Relaxed point defects in NbTeKO6 (Ima2)

Each is one defect in a periodic cell, named by the atoms that it adds and removes. Nearby atoms may have rearranged, and its site needn't be the most stable one. Unless it was free, the lattice is the bulk crystal's, which may come from another functional.

One O vacancy (K8Nb8O47Te8), relaxed in r2SCAN:
71
Lattice="7.2162 0 -7.4502 -7.2162 0 -7.4502 -21.6485 10.1842 0" pbc="T T T"
Te -21.661 10.177 -13.07
K -5.405 3.505 -12.408
O -18.454 8.872 -11.839
O -3.197 1.247 -11.725
O -0.372 1.244 -11.69
O -21.264 8.89 -11.749
Nb -12.504 7.575 -11.125
Nb -19.818 7.694 -11.132
Nb -1.816 2.419 -11.012
O -7.65 3.871 -10.756
O -14.031 6.32 -10.82
O -11.179 6.294 -10.829
O -10.452 3.794 -10.706
O -16.264 5.841 -9.45
O -12.844 8.411 -9.536
O -5.435 4.339 -9.395
O -12.647 4.373 -9.419
Te -14.461 5.1 -9.4
Te -7.23 5.098 -9.387
O -9.046 5.831 -9.396
O -19.731 8.333 -9.424
O -1.77 1.824 -9.295
O -8.997 1.876 -9.301
Te -10.818 5.033 -9.35
K -5.457 1.17 -8.817
K -23.466 8.783 -8.846
K 1.699 1.267 -8.718
K -16.316 8.633 -8.705
O -11.28 6.426 -8.16
O -14.108 6.399 -8.072
O -14.843 3.875 -7.999
O -7.631 3.888 -7.985
O -3.205 3.876 -7.964
O -18.479 6.381 -8.013
O -10.456 3.88 -7.913
Nb -12.685 7.592 -7.411
Nb -19.938 7.683 -7.45
O -21.18 9.125 -7.392
Nb -8.989 2.651 -7.311
Nb -1.796 2.653 -7.288
O -25.765 9.007 -7.161
O 4.103 1.22 -7.071
O -7.576 1.297 -6.96
O -3.255 1.318 -7.019
O -18.413 8.897 -7.001
O -14.089 8.949 -7.038
O -0.436 1.301 -6.867
O 1.887 0.854 -5.818
O -23.512 9.401 -5.807
Te 3.606 0.031 -5.682
O -5.412 0.706 -5.655
O -12.651 6.938 -5.722
Te -25.25 10.165 -5.712
O -9.031 3.241 -5.583
O -1.829 3.28 -5.571
O -20.213 7.318 -5.605
O -16.253 9.447 -5.629
Te -21.588 10.114 -5.631
K -15.995 6.076 -5.234
K -9.052 6.05 -5.152
K -5.389 3.38 -4.976
O -3.186 1.197 -4.294
O -18.564 9.006 -4.298
O -0.324 1.292 -4.192
Nb -1.774 2.375 -3.602
O -7.627 3.83 -3.299
O -11.257 6.273 -3.34
O -14.043 6.358 -3.303
O -10.423 3.799 -3.23
Te -10.855 5.092 -1.89
O -14.066 6.392 -0.601
